Relaxed structures from a DFT study of S substituting for Si at the coincidence interface of Pnma NiSi(010) with two sheets of graphene

They can include metastable forms and reference structures, such as a clean host or a free molecule. Learned potentials proposed many of the starting structures, and made any amorphous part.

A periodic cell (Ni48SSi47), relaxed in r2SCAN+rVV10:
96
Lattice="10.1996 0 0 0 10.0119 0 0 0 11.1134" pbc="T T T"
S 0.971 0.835 0.413
Si 6.002 0.834 0.457
Si 0.9 4.174 0.473
Si 6.005 4.174 0.468
Si 0.9 7.508 0.472
Si 6.005 7.507 0.469
Ni 7.61 2.495 1.05
Ni 2.505 5.841 1.048
Ni 2.501 2.503 1.059
Ni 7.611 5.84 1.051
Ni 2.5 9.183 1.057
Ni 7.611 9.186 1.051
Ni 5.061 2.496 1.733
Ni 10.157 2.461 1.716
Ni 5.056 5.84 1.732
Ni 10.152 5.841 1.736
Ni 5.06 9.184 1.734
Ni 10.157 9.217 1.717
Si 3.474 0.836 2.345
Si 8.531 0.834 2.349
Si 3.453 4.168 2.309
Si 8.583 4.155 2.301
Si 3.453 7.514 2.307
Si 8.582 7.526 2.301
Si 6.739 2.509 3.249
Si 1.635 5.84 3.24
Si 6.744 5.84 3.237
Si 1.635 2.496 3.262
Si 1.635 9.186 3.261
Si 6.738 9.171 3.25
Ni 0.035 0.836 3.836
Ni 5.15 0.835 3.838
Ni 0.042 4.168 3.827
Ni 5.14 4.175 3.819
Ni 0.042 7.515 3.826
Ni 5.139 7.507 3.818
Ni 2.599 0.834 4.529
Ni 7.683 0.834 4.524
Ni 2.59 4.17 4.506
Ni 7.696 4.173 4.505
Ni 2.59 7.51 4.505
Ni 7.696 7.507 4.504
Si 4.197 2.509 5.095
Si 9.286 2.505 5.098
Si 4.188 5.841 5.086
Si 9.292 5.84 5.089
Si 4.197 9.172 5.094
Si 9.285 9.177 5.098
Si 0.907 0.835 6.025
Si 6.006 0.835 6.035
Si 0.912 4.173 6.021
Si 6.013 4.17 6.015
Si 0.911 7.508 6.02
Si 6.014 7.51 6.016
Ni 2.512 2.511 6.596
Ni 7.609 2.498 6.614
Ni 2.509 5.842 6.601
Ni 7.607 5.841 6.594
Ni 2.512 9.172 6.595
Ni 7.609 9.183 6.613
Ni 5.063 2.509 7.294
Ni 10.155 2.507 7.29
Ni 5.052 5.84 7.278
Ni 10.163 5.84 7.283
Ni 5.063 9.172 7.293
Ni 10.154 9.174 7.289
Si 3.467 0.836 7.858
Si 8.568 0.835 7.882
Si 3.46 4.178 7.871
Si 8.56 4.176 7.867
Si 3.46 7.505 7.871
Si 8.559 7.505 7.867
Si 1.655 2.515 8.764
Si 6.741 2.511 8.81
Si 1.638 5.841 8.807
Si 6.727 5.84 8.775
Si 1.654 9.166 8.763
Si 6.741 9.169 8.81
Ni 0.029 0.836 9.408
Ni 5.144 0.834 9.383
Ni 0.044 4.166 9.38
Ni 5.137 4.18 9.382
Ni 0.044 7.517 9.38
Ni 5.137 7.502 9.382
Ni 2.582 0.833 10.041
Ni 7.701 0.835 10.075
Ni 2.586 4.162 10.07
Ni 7.679 4.206 10.064
Ni 2.587 7.519 10.07
Ni 7.678 7.475 10.065
Si 4.198 2.511 10.65
Si 9.232 2.545 10.616
Si 4.178 5.84 10.65
Si 9.232 9.137 10.616
Si 9.304 5.841 10.654
Si 4.199 9.17 10.651

A periodic cell (C84Ni65SSi64), relaxed in r2SCAN+rVV10 with the first 58 atoms held:
214
Lattice="5.0979 5.5565 0 -10.1958 11.1131 0 0.3987 -1.5391 21.9629" pbc="T T T"
C 0.135 -0.316 16.065
C -0.919 0.656 16.063
C 1.834 1.535 16.065
C -0.594 2.065 16.065
C 0.781 2.507 16.068
C -3.021 2.595 16.069
C -1.647 3.036 16.068
C 3.533 3.387 16.069
C 1.106 3.917 16.067
C -1.322 4.446 16.077
C 2.48 4.359 16.07
C 0.053 4.889 16.073
C -3.749 4.976 16.093
C -2.375 5.417 16.093
C 2.805 5.77 16.07
C -4.802 5.947 16.101
C 0.378 6.3 16.075
C 1.752 6.742 16.068
C -2.049 6.828 16.102
C -0.675 7.27 16.094
C -4.477 7.357 16.11
C -3.103 7.799 16.105
C -6.905 7.886 16.104
C -5.531 8.328 16.111
C -0.35 8.68 16.095
C -7.959 8.858 16.09
C 1.024 9.122 16.084
C -2.778 9.209 16.11
C -5.206 9.739 16.106
C -1.403 9.651 16.106
C -3.831 10.181 16.111
C -7.634 10.268 16.077
C -6.26 10.71 16.086
C -1.078 11.061 16.106
C -8.687 11.239 16.065
C -3.506 11.59 16.111
C -2.132 12.033 16.112
C -5.935 12.12 16.08
C -4.56 12.562 16.097
C -6.988 13.09 16.068
C -4.235 13.972 16.084
C -5.289 14.943 16.072
Si -0.189 -0.457 19.531
Si -2.741 3.088 19.543
Si 2.358 3.109 19.535
Si -5.304 5.098 19.546
Si -0.199 5.089 19.543
Si -2.754 8.647 19.548
Si -7.851 8.66 19.534
Si -5.306 10.656 19.54
Ni 0.627 1.664 19.604
Ni -1.927 6.532 19.612
Ni 3.173 6.527 19.611
Ni -4.482 7.213 19.619
Ni 0.625 7.204 19.621
Ni -7.029 12.102 19.615
Ni -1.935 12.096 19.614
Ni -4.481 12.772 19.607
Si -3.162 4.694 0.847
Si -5.726 6.567 0.836
Si -8.281 10.279 0.85
Si -3.179 10.255 0.837
Si -5.731 12.137 0.838
Si -0.617 1.008 0.858
Ni -2.296 2.508 0.882
Ni 0.252 3.206 0.882
Si 1.934 4.721 0.862
Si -0.613 6.555 0.852
Ni -7.411 8.079 0.879
Ni -2.3 8.062 0.869
Ni 0.254 8.747 0.878
Ni -4.859 8.758 0.872
Ni -7.407 13.64 0.883
Ni -4.859 14.327 0.875
Si 1.191 1.943 2.543
Si -1.345 3.779 2.537
Ni -4.764 5.285 2.506
Ni 0.338 5.291 2.537
Ni -2.211 5.963 2.519
Si -3.908 7.459 2.497
Si 1.212 7.475 2.532
Si -1.355 9.347 2.505
Si -6.467 9.375 2.509
Ni -9.866 10.869 2.544
Ni -4.777 10.869 2.511
Ni -2.229 11.536 2.498
Ni -7.322 11.552 2.524
Si -3.92 13.054 2.522
Si -6.452 14.913 2.537
Ni 2.896 5.979 2.559
Si -5.734 6.564 4.149
Ni -7.416 8.089 4.142
Ni -2.32 8.056 4.139
Ni -4.865 8.751 4.137
Si -3.183 10.242 4.138
Si -0.606 1.009 4.241
Ni -2.288 2.517 4.218
Ni 0.246 3.204 4.212
Si -3.16 4.69 4.179
Si 1.932 4.711 4.22
Si -0.621 6.563 4.187
Ni 0.245 8.749 4.165
Si -8.282 10.296 4.207
Si -5.723 12.152 4.178
Ni -7.404 13.654 4.207
Ni -4.862 14.337 4.197
Ni -4.78 5.271 5.795
Ni -2.233 5.968 5.824
Si -3.935 7.463 5.814
Si -1.389 9.326 5.809
Si -6.421 9.376 5.784
Ni -4.762 10.878 5.816
Ni -2.25 11.52 5.761
Ni -7.298 11.583 5.844
Si 1.213 1.991 5.93
Si -1.329 3.781 5.928
Si 3.763 3.759 5.944
Ni 0.335 5.304 5.85
Ni 2.856 5.982 5.895
Si 1.215 7.524 5.865
Ni -9.872 10.878 5.916
Si -3.903 13.076 5.862
Si -5.859 6.471 7.409
Si -0.629 6.628 7.448
Ni -7.382 8.118 7.383
Ni -2.384 8.059 7.437
Ni 0.213 8.809 7.44
Si -3.187 10.211 7.433
Si -0.683 1.096 7.499
Ni -4.874 8.687 7.511
Si -8.173 10.238 7.475
Si -5.681 12.134 7.518
Ni 2.803 2.542 7.639
Ni -2.339 2.64 7.632
Si 1.909 4.7 7.589
Si -3.238 4.84 7.603
Ni -4.786 14.34 7.577
Ni 0.233 3.185 7.656
Ni 0.456 -0.126 8.913
Ni -5.051 5.194 9.034
Ni 0.335 5.399 9.024
Ni 2.87 6.075 9.038
Si -1.408 4.053 9.145
Ni -2.137 6.229 9.13
Ni -4.604 10.892 9.081
Ni -7.27 11.472 9.094
Si 3.819 4.067 9.164
Si -4.066 7.285 9.158
Si 1.091 7.506 9.205
Si -6.388 9.442 9.197
Si -3.483 12.948 9.261
S 1.342 1.802 9.44
Si -1.13 8.52 9.401
Ni -6.331 7.257 9.533
Si -2.232 10.734 9.606
Ni -5.621 13.166 9.603
C 0.167 -0.364 12.678
C 0.491 1.046 12.684
C 1.866 1.488 12.692
C -1.936 1.575 12.679
C -0.561 2.017 12.679
C 2.189 2.898 12.682
C 3.563 3.342 12.675
C -0.237 3.427 12.685
C 1.137 3.869 12.68
C -2.665 3.956 12.712
C -1.29 4.398 12.704
C 3.889 4.751 12.675
C -3.717 4.928 12.736
C 1.461 5.279 12.68
C 2.837 5.722 12.674
C -0.965 5.808 12.718
C 0.409 6.25 12.704
C -2.018 6.779 12.742
C 0.734 7.66 12.719
C 2.109 8.103 12.701
C -0.318 8.632 12.749
C -6.548 9.249 12.738
C -5.173 9.691 12.747
C -8.976 9.778 12.693
C -7.601 10.22 12.709
C -4.848 11.1 12.735
C -7.278 11.63 12.698
C -5.902 12.07 12.698
C -3.15 12.953 12.744
C -5.577 13.482 12.676
C -4.201 13.925 12.704
C -3.392 6.337 12.75
C -5.819 6.867 12.767
C -4.444 7.309 12.765
C -6.872 7.839 12.753
C -1.694 8.189 12.759
C -4.12 8.719 12.763
C -2.746 9.16 12.773
C 0.006 10.042 12.754
C -2.422 10.571 12.773
C -1.045 11.014 12.775
C -3.475 11.544 12.759
Si -0.928 2.232 21.148
Si -3.484 5.944 21.145
Si -6.044 7.803 21.149
Si -0.933 7.795 21.148
Si -3.491 11.514 21.148
Si -6.035 13.361 21.149
Si 1.609 0.405 21.15
Ni -4.37 3.763 21.154
Ni 0.732 3.763 21.158
Ni -1.819 4.418 21.162
Ni 3.284 4.427 21.161
Si 1.619 5.943 21.152
Ni -9.471 9.332 21.156
Ni -4.382 9.329 21.155
Ni -6.927 9.989 21.154
Ni -1.83 9.982 21.158

A periodic cell (C84Ni65SSi64), relaxed in r2SCAN+rVV10 with the first 58 atoms held:
214
Lattice="5.0979 5.5565 0 -10.1958 11.1131 0 0.3987 -1.5391 21.9629" pbc="T T T"
C 0.135 -0.316 16.065
C -0.919 0.656 16.063
C 1.834 1.535 16.065
C -0.594 2.065 16.065
C 0.781 2.507 16.068
C -3.021 2.595 16.069
C -1.647 3.036 16.068
C 3.533 3.387 16.069
C 1.106 3.917 16.067
C -1.322 4.446 16.077
C 2.48 4.359 16.07
C 0.053 4.889 16.073
C -3.749 4.976 16.093
C -2.375 5.417 16.093
C 2.805 5.77 16.07
C -4.802 5.947 16.101
C 0.378 6.3 16.075
C 1.752 6.742 16.068
C -2.049 6.828 16.102
C -0.675 7.27 16.094
C -4.477 7.357 16.11
C -3.103 7.799 16.105
C -6.905 7.886 16.104
C -5.531 8.328 16.111
C -0.35 8.68 16.095
C -7.959 8.858 16.09
C 1.024 9.122 16.084
C -2.778 9.209 16.11
C -5.206 9.739 16.106
C -1.403 9.651 16.106
C -3.831 10.181 16.111
C -7.634 10.268 16.077
C -6.26 10.71 16.086
C -1.078 11.061 16.106
C -8.687 11.239 16.065
C -3.506 11.59 16.111
C -2.132 12.033 16.112
C -5.935 12.12 16.08
C -4.56 12.562 16.097
C -6.988 13.09 16.068
C -4.235 13.972 16.084
C -5.289 14.943 16.072
Si -0.189 -0.457 19.531
Si -2.741 3.088 19.543
Si 2.358 3.109 19.535
Si -5.304 5.098 19.546
Si -0.199 5.089 19.543
Si -2.754 8.647 19.548
Si -7.851 8.66 19.534
Si -5.306 10.656 19.54
Ni 0.627 1.664 19.604
Ni -1.927 6.532 19.612
Ni 3.173 6.527 19.611
Ni -4.482 7.213 19.619
Ni 0.625 7.204 19.621
Ni -7.029 12.102 19.615
Ni -1.935 12.096 19.614
Ni -4.481 12.772 19.607
Si -3.169 4.693 0.843
Si -5.724 6.56 0.841
Si -3.176 10.251 0.836
Si -5.731 12.131 0.841
Si -0.614 1.008 0.858
Ni -2.298 2.505 0.88
Ni 0.252 3.202 0.883
Si 1.932 4.713 0.855
Si -0.614 6.553 0.85
Ni -7.407 8.074 0.877
Ni -2.301 8.06 0.87
Ni 0.251 8.745 0.877
Ni -4.857 8.752 0.87
Si -8.278 10.277 0.853
Ni -7.406 13.634 0.884
Ni -4.856 14.323 0.878
Si 1.195 1.939 2.546
Si -1.345 3.782 2.528
Ni -4.764 5.282 2.518
Ni 0.339 5.287 2.536
Ni -2.212 5.963 2.512
Ni 2.889 5.973 2.542
Si -3.905 7.46 2.503
Si 1.198 7.469 2.528
Si -1.349 9.333 2.516
Si -6.462 9.366 2.511
Ni -9.866 10.865 2.543
Ni -4.773 10.86 2.508
Ni -7.32 11.546 2.533
Ni -2.227 11.527 2.503
Si -3.913 13.041 2.516
Si -6.457 14.908 2.537
Ni -7.414 8.088 4.148
Ni -4.862 8.746 4.149
Si -3.183 10.233 4.144
Si -0.615 1.008 4.226
Ni -2.3 2.506 4.18
Ni 0.246 3.197 4.211
Si -3.156 4.687 4.179
Si 1.932 4.713 4.218
Si -0.625 6.548 4.194
Si -5.735 6.566 4.152
Ni -2.316 8.044 4.155
Ni 0.249 8.735 4.184
Si -8.278 10.293 4.211
Si -5.719 12.144 4.179
Ni -7.406 13.649 4.219
Ni -4.856 14.332 4.174
Ni -4.787 5.264 5.785
Ni 0.324 5.271 5.843
Si -3.933 7.458 5.834
Si -1.39 9.318 5.823
Si -6.426 9.381 5.796
Ni -4.761 10.868 5.824
Ni -2.253 11.516 5.762
Si -3.899 13.073 5.849
Si 1.19 1.966 5.931
Si -1.381 3.746 5.904
Si 3.788 3.772 5.906
Ni -2.236 5.947 5.852
Ni 2.884 5.973 5.892
Si 1.263 7.517 5.884
Ni -9.869 10.885 5.902
Ni -7.302 11.576 5.863
Si -5.863 6.474 7.394
Si -0.612 6.617 7.421
Ni -7.384 8.134 7.382
Ni 0.216 8.783 7.45
Si -3.174 10.204 7.444
Si 1.889 4.67 7.524
Ni -2.369 8.041 7.475
Ni -4.871 8.692 7.532
Si -8.214 10.266 7.523
Si -5.643 12.135 7.522
Ni -4.794 14.324 7.531
Si -0.683 1.022 7.614
Ni 2.839 2.522 7.583
Ni 0.209 3.165 7.603
Si -3.23 4.775 7.575
Ni -2.356 2.625 7.679
Ni -5.013 5.204 9.006
Ni 0.277 5.306 8.993
Ni 2.757 6.014 9.038
Ni 0.422 -0.295 9.064
Si 1.242 1.776 9.136
Ni -2.133 6.093 9.061
Si -3.998 7.269 9.132
Ni -4.579 10.922 9.105
Ni -7.209 11.503 9.086
Si 3.678 4.016 9.166
Si 1.014 7.431 9.233
Si -6.381 9.467 9.215
Si -3.443 13.002 9.284
S -1.382 4.012 9.367
Si -1.122 8.572 9.413
Ni -6.27 7.285 9.501
Si -2.198 10.78 9.588
Ni -5.583 13.211 9.603
C 0.192 -0.301 12.674
C 0.516 1.109 12.677
C -1.912 1.638 12.684
C 1.891 1.551 12.68
C -0.537 2.081 12.682
C -2.964 2.61 12.71
C 2.214 2.961 12.675
C 3.589 3.405 12.673
C -0.213 3.49 12.694
C 1.162 3.933 12.682
C -2.639 4.019 12.724
C -1.265 4.461 12.717
C 3.914 4.813 12.675
C -3.691 4.99 12.743
C 1.486 5.342 12.688
C 2.861 5.785 12.677
C -0.941 5.87 12.726
C 0.434 6.313 12.714
C 0.759 7.723 12.728
C -6.523 9.311 12.735
C -8.951 9.84 12.69
C -5.148 9.753 12.745
C -7.576 10.282 12.704
C -4.823 11.163 12.732
C -7.253 11.692 12.688
C -5.877 12.133 12.692
C -3.125 13.015 12.744
C -5.552 13.545 12.675
C -4.176 13.988 12.704
C -3.367 6.4 12.757
C -1.993 6.841 12.75
C -5.794 6.929 12.768
C -4.419 7.371 12.767
C -6.847 7.901 12.753
C -1.669 8.252 12.766
C -0.293 8.694 12.757
C -4.095 8.781 12.765
C -2.721 9.222 12.777
C 0.031 10.104 12.759
C -2.397 10.634 12.775
C -1.02 11.076 12.777
C -3.45 11.607 12.759
Si 1.61 0.402 21.149
Si -0.927 2.23 21.149
Si -3.484 5.943 21.143
Si -6.044 7.802 21.149
Si -0.934 7.793 21.148
Si -3.491 11.512 21.147
Ni -4.372 3.761 21.153
Ni 0.73 3.761 21.157
Ni -1.82 4.417 21.16
Ni 3.285 4.426 21.162
Si 1.618 5.941 21.15
Ni -9.471 9.33 21.158
Ni -4.381 9.327 21.155
Ni -6.926 9.986 21.155
Ni -1.828 9.981 21.157
Si -6.034 13.357 21.152

A periodic cell (C84Ni65SSi64), relaxed in r2SCAN+rVV10 with the first 58 atoms held:
214
Lattice="5.0979 5.5565 0 -10.1958 11.1131 0 0.3987 -1.5391 21.9629" pbc="T T T"
C 0.135 -0.316 16.065
C -0.919 0.656 16.063
C 1.834 1.535 16.065
C -0.594 2.065 16.065
C 0.781 2.507 16.068
C -3.021 2.595 16.069
C -1.647 3.036 16.068
C 3.533 3.387 16.069
C 1.106 3.917 16.067
C -1.322 4.446 16.077
C 2.48 4.359 16.07
C 0.053 4.889 16.073
C -3.749 4.976 16.093
C -2.375 5.417 16.093
C 2.805 5.77 16.07
C -4.802 5.947 16.101
C 0.378 6.3 16.075
C 1.752 6.742 16.068
C -2.049 6.828 16.102
C -0.675 7.27 16.094
C -4.477 7.357 16.11
C -3.103 7.799 16.105
C -6.905 7.886 16.104
C -5.531 8.328 16.111
C -0.35 8.68 16.095
C -7.959 8.858 16.09
C 1.024 9.122 16.084
C -2.778 9.209 16.11
C -5.206 9.739 16.106
C -1.403 9.651 16.106
C -3.831 10.181 16.111
C -7.634 10.268 16.077
C -6.26 10.71 16.086
C -1.078 11.061 16.106
C -8.687 11.239 16.065
C -3.506 11.59 16.111
C -2.132 12.033 16.112
C -5.935 12.12 16.08
C -4.56 12.562 16.097
C -6.988 13.09 16.068
C -4.235 13.972 16.084
C -5.289 14.943 16.072
Si -0.189 -0.457 19.531
Si -2.741 3.088 19.543
Si 2.358 3.109 19.535
Si -5.304 5.098 19.546
Si -0.199 5.089 19.543
Si -2.754 8.647 19.548
Si -7.851 8.66 19.534
Si -5.306 10.656 19.54
Ni 0.627 1.664 19.604
Ni -1.927 6.532 19.612
Ni 3.173 6.527 19.611
Ni -4.482 7.213 19.619
Ni 0.625 7.204 19.621
Ni -7.029 12.102 19.615
Ni -1.935 12.096 19.614
Ni -4.481 12.772 19.607
Si -0.617 1.013 0.849
Si -3.164 4.697 0.844
Si -5.725 6.566 0.831
Si -8.276 10.278 0.843
Si -3.17 10.252 0.832
Si -5.727 12.139 0.83
Ni -2.301 2.509 0.878
Ni 0.247 3.207 0.882
Si 1.923 4.719 0.853
Si -0.622 6.547 0.851
Ni -7.404 8.077 0.871
Ni -2.303 8.057 0.862
Ni 0.25 8.745 0.868
Ni -4.853 8.755 0.863
Ni -7.406 13.64 0.878
Ni -4.854 14.327 0.864
Si 1.192 1.941 2.534
Si -1.35 3.777 2.535
Ni -4.772 5.282 2.494
Ni 0.331 5.289 2.544
Ni -2.216 5.96 2.531
Ni 2.883 5.981 2.532
Si -3.901 7.459 2.494
Si 1.19 7.469 2.518
Si -1.365 9.336 2.505
Si -6.454 9.373 2.495
Ni -9.861 10.87 2.526
Ni -4.765 10.862 2.491
Ni -2.224 11.529 2.502
Ni -7.312 11.553 2.512
Si -3.909 13.044 2.501
Si -6.451 14.923 2.516
Si -5.726 6.564 4.143
Ni -7.405 8.09 4.126
Ni -4.857 8.749 4.132
Ni 0.22 8.741 4.15
Si -3.18 10.241 4.145
Si -0.621 1.018 4.199
Ni -2.318 2.506 4.187
Ni 0.245 3.204 4.208
Si -3.193 4.677 4.166
Si 1.932 4.718 4.208
Si -0.63 6.559 4.2
Ni -2.323 8.057 4.165
Si -8.258 10.283 4.176
Si -5.698 12.147 4.16
Ni -7.39 13.651 4.172
Ni -4.847 14.333 4.156
Ni -2.238 11.53 5.749
Ni -4.803 5.262 5.793
Ni -2.259 5.943 5.808
Si -3.931 7.478 5.83
Si -6.414 9.392 5.769
Ni -9.848 10.867 5.832
Ni -4.745 10.883 5.823
Ni -7.277 11.571 5.82
Si -3.888 13.081 5.837
Si 1.235 1.943 5.861
Si -1.378 3.776 5.872
Si 3.788 3.786 5.865
Ni 0.308 5.299 5.863
Ni 2.872 5.997 5.86
Si 1.17 7.507 5.868
Si -1.383 9.298 5.865
Si -5.803 6.537 7.378
Ni -7.376 8.162 7.361
Si -3.154 10.206 7.437
Si -0.608 1.037 7.503
Ni -2.333 2.537 7.544
Ni 2.834 2.545 7.537
Ni 0.259 3.187 7.499
Si -3.273 4.708 7.516
Si 1.943 4.689 7.496
Si -0.704 6.583 7.509
Ni -2.435 8.03 7.463
Ni 0.162 8.728 7.491
Ni -4.893 8.751 7.5
Si -8.226 10.311 7.503
Si -5.666 12.164 7.499
Ni -4.783 14.348 7.514
Ni 0.404 -0.217 9.042
Ni 0.361 5.278 8.967
Ni -2.252 5.953 9.009
Ni 2.908 6.032 9.01
Si -1.378 3.88 9.093
Ni -4.969 5.305 9.054
Si 1.161 7.38 9.127
Ni -4.598 10.987 9.073
Ni -7.272 11.58 9.071
Si 1.181 1.897 9.164
Si 3.698 4.009 9.168
Si -3.954 7.369 9.157
Si -6.399 9.563 9.189
Si -3.466 13.124 9.272
Ni -6.246 7.405 9.456
Si -2.241 10.999 9.484
Ni -5.603 13.218 9.592
S -0.122 8.885 9.897
C 0.186 -0.328 12.687
C 0.51 1.082 12.693
C 1.885 1.524 12.692
C -1.918 1.612 12.718
C -0.543 2.054 12.705
C 2.208 2.935 12.691
C 3.583 3.378 12.687
C -0.219 3.464 12.716
C 1.156 3.906 12.704
C -1.271 4.435 12.747
C 3.908 4.787 12.692
C 1.48 5.316 12.718
C 2.856 5.758 12.706
C -6.528 9.285 12.737
C -5.153 9.726 12.749
C -8.956 9.814 12.697
C -7.581 10.256 12.708
C -4.829 11.136 12.735
C -7.258 11.665 12.695
C -5.882 12.107 12.698
C -3.13 12.988 12.748
C -5.558 13.518 12.685
C -4.181 13.961 12.709
C -2.646 3.993 12.771
C -3.698 4.964 12.804
C -0.947 5.844 12.766
C 0.428 6.287 12.759
C -3.374 6.373 12.795
C -1.998 6.816 12.791
C -5.8 6.902 12.79
C -4.425 7.345 12.792
C 0.753 7.696 12.799
C -6.852 7.875 12.759
C 2.127 8.139 12.762
C -1.674 8.225 12.821
C -0.299 8.667 12.841
C -4.101 8.755 12.778
C -2.726 9.196 12.8
C 0.026 10.078 12.837
C -2.401 10.607 12.797
C -1.025 11.049 12.818
C -3.455 11.579 12.765
Si 1.609 0.406 21.149
Si -0.929 2.231 21.147
Si -3.484 5.94 21.139
Si 1.616 5.939 21.147
Si -6.042 7.805 21.144
Si -0.934 7.794 21.144
Si -3.488 11.51 21.143
Si -6.035 13.363 21.146
Ni -4.371 3.76 21.153
Ni 0.728 3.761 21.155
Ni -1.82 4.416 21.154
Ni 3.283 4.428 21.159
Ni -9.471 9.332 21.152
Ni -4.378 9.327 21.154
Ni -6.927 9.99 21.151
Ni -1.827 9.981 21.152

A periodic cell (C84Ni65SSi64), relaxed in r2SCAN+rVV10 with the first 58 atoms held:
214
Lattice="5.0979 5.5565 0 -10.1958 11.1131 0 0.3987 -1.5391 21.9629" pbc="T T T"
C 0.135 -0.316 16.065
C -0.919 0.656 16.063
C 1.834 1.535 16.065
C -0.594 2.065 16.065
C 0.781 2.507 16.068
C -3.021 2.595 16.069
C -1.647 3.036 16.068
C 3.533 3.387 16.069
C 1.106 3.917 16.067
C -1.322 4.446 16.077
C 2.48 4.359 16.07
C 0.053 4.889 16.073
C -3.749 4.976 16.093
C -2.375 5.417 16.093
C 2.805 5.77 16.07
C -4.802 5.947 16.101
C 0.378 6.3 16.075
C 1.752 6.742 16.068
C -2.049 6.828 16.102
C -0.675 7.27 16.094
C -4.477 7.357 16.11
C -3.103 7.799 16.105
C -6.905 7.886 16.104
C -5.531 8.328 16.111
C -0.35 8.68 16.095
C -7.959 8.858 16.09
C 1.024 9.122 16.084
C -2.778 9.209 16.11
C -5.206 9.739 16.106
C -1.403 9.651 16.106
C -3.831 10.181 16.111
C -7.634 10.268 16.077
C -6.26 10.71 16.086
C -1.078 11.061 16.106
C -8.687 11.239 16.065
C -3.506 11.59 16.111
C -2.132 12.033 16.112
C -5.935 12.12 16.08
C -4.56 12.562 16.097
C -6.988 13.09 16.068
C -4.235 13.972 16.084
C -5.289 14.943 16.072
Si -0.189 -0.457 19.531
Si -2.741 3.088 19.543
Si 2.358 3.109 19.535
Si -5.304 5.098 19.546
Si -0.199 5.089 19.543
Si -2.754 8.647 19.548
Si -7.851 8.66 19.534
Si -5.306 10.656 19.54
Ni 0.627 1.664 19.604
Ni -1.927 6.532 19.612
Ni 3.173 6.527 19.611
Ni -4.482 7.213 19.619
Ni 0.625 7.204 19.621
Ni -7.029 12.102 19.615
Ni -1.935 12.096 19.614
Ni -4.481 12.772 19.607
Si -3.164 4.692 0.839
Si 1.925 4.718 0.849
Si -5.725 6.565 0.829
Si -0.613 6.552 0.849
Si -8.279 10.276 0.846
Si -3.173 10.251 0.83
Si -5.731 12.136 0.832
Si -0.615 1.015 0.851
Ni -2.3 2.509 0.876
Ni 0.248 3.208 0.881
Ni -7.407 8.075 0.872
Ni -2.3 8.059 0.861
Ni 0.252 8.746 0.867
Ni -4.855 8.755 0.859
Ni -7.408 13.639 0.876
Ni -4.857 14.325 0.87
Si 1.19 1.946 2.54
Si -1.344 3.781 2.532
Ni -4.766 5.282 2.497
Ni 0.337 5.293 2.541
Ni -2.215 5.963 2.511
Ni 2.887 5.984 2.529
Si -3.907 7.459 2.488
Si 1.201 7.477 2.522
Si -1.355 9.338 2.501
Si -6.454 9.372 2.493
Ni -9.866 10.871 2.53
Ni -4.769 10.862 2.495
Ni -2.223 11.527 2.494
Ni -7.321 11.551 2.516
Si -3.912 13.041 2.505
Si -6.458 14.921 2.52
Si -5.722 6.555 4.145
Ni -7.399 8.08 4.119
Ni -2.325 8.052 4.141
Ni -4.862 8.744 4.134
Si -3.185 10.235 4.133
Si -0.622 1.02 4.205
Ni -2.303 2.518 4.194
Ni 0.247 3.208 4.218
Si -3.172 4.694 4.173
Si 1.94 4.719 4.208
Si -0.633 6.561 4.182
Ni 0.237 8.746 4.162
Si -8.269 10.281 4.182
Si -5.718 12.149 4.163
Ni -7.405 13.653 4.185
Ni -4.856 14.334 4.153
Ni -4.786 5.265 5.804
Ni 0.32 5.292 5.834
Ni -2.246 5.964 5.828
Si -3.94 7.465 5.824
Si -1.393 9.317 5.815
Si -6.424 9.378 5.776
Ni -9.866 10.877 5.835
Ni -4.76 10.871 5.813
Ni -2.243 11.51 5.751
Ni -7.292 11.557 5.822
Si -3.873 13.058 5.795
Si 1.228 1.957 5.894
Si -1.369 3.779 5.902
Si 3.755 3.784 5.893
Ni 2.866 5.995 5.885
Si 1.207 7.51 5.851
Si -5.872 6.482 7.402
Si -0.639 6.6 7.447
Ni -7.381 8.146 7.366
Ni 0.206 8.785 7.44
Si -3.191 10.219 7.447
Ni -4.77 14.322 7.375
Si -0.652 1.023 7.509
Si 1.927 4.669 7.521
Ni -2.383 8.055 7.458
Ni -4.879 8.697 7.522
Si -8.239 10.293 7.502
Si -5.667 12.184 7.484
Ni 2.781 2.522 7.55
Ni -2.335 2.586 7.607
Ni 0.246 3.165 7.603
Si -3.244 4.806 7.605
Ni 0.278 -0.357 9.027
Ni -5.073 5.196 9.025
Ni 0.351 5.337 8.989
Ni 2.853 6.014 9.026
Ni -7.218 11.53 9.043
Si 1.19 1.717 9.094
Si -1.407 3.993 9.139
Ni -2.13 6.182 9.121
Si -4.049 7.271 9.145
Ni -4.604 10.988 9.087
Si 1.088 7.461 9.18
Si -6.388 9.49 9.186
Si -3.502 13.035 9.218
Si -1.121 8.547 9.4
Ni -6.318 7.301 9.504
Ni -5.641 13.449 9.469
Si -2.248 10.795 9.608
S 3.636 4.197 9.821
C -1.93 1.61 12.74
C -0.555 2.053 12.739
C -0.23 3.463 12.734
C 1.145 3.905 12.747
C -2.658 3.992 12.731
C -1.283 4.435 12.732
C -3.71 4.964 12.742
C 1.469 5.315 12.747
C -0.959 5.844 12.738
C 0.416 6.286 12.739
C -2.011 6.815 12.748
C 0.74 7.696 12.743
C 2.115 8.139 12.734
C 0.173 -0.328 12.771
C 0.498 1.081 12.751
C 1.873 1.524 12.756
C 2.197 2.934 12.77
C 3.571 3.376 12.8
C 3.896 4.787 12.793
C 2.843 5.758 12.765
C -3.386 6.373 12.751
C -5.813 6.903 12.769
C -4.438 7.345 12.763
C -6.866 7.875 12.766
C -1.688 8.225 12.762
C -0.312 8.668 12.757
C -4.114 8.755 12.764
C -2.74 9.196 12.774
C -6.542 9.285 12.758
C -5.167 9.727 12.758
C -8.97 9.814 12.761
C 0.012 10.078 12.756
C -7.595 10.256 12.753
C -2.416 10.607 12.777
C -1.039 11.05 12.775
C -4.843 11.137 12.761
C -3.469 11.581 12.778
C -7.271 11.666 12.753
C -5.896 12.109 12.759
C -3.144 12.989 12.772
C -5.573 13.519 12.777
C -4.197 13.961 12.769
Si 1.607 0.405 21.148
Si -0.927 2.231 21.146
Ni -4.37 3.76 21.149
Si -3.484 5.939 21.137
Si 1.618 5.94 21.146
Si -6.045 7.805 21.145
Si -0.935 7.796 21.143
Si -3.49 11.511 21.144
Si -6.034 13.362 21.147
Ni 0.73 3.761 21.153
Ni -1.818 4.417 21.158
Ni 3.285 4.428 21.157
Ni -9.471 9.332 21.155
Ni -4.381 9.327 21.152
Ni -6.928 9.989 21.152
Ni -1.828 9.982 21.153
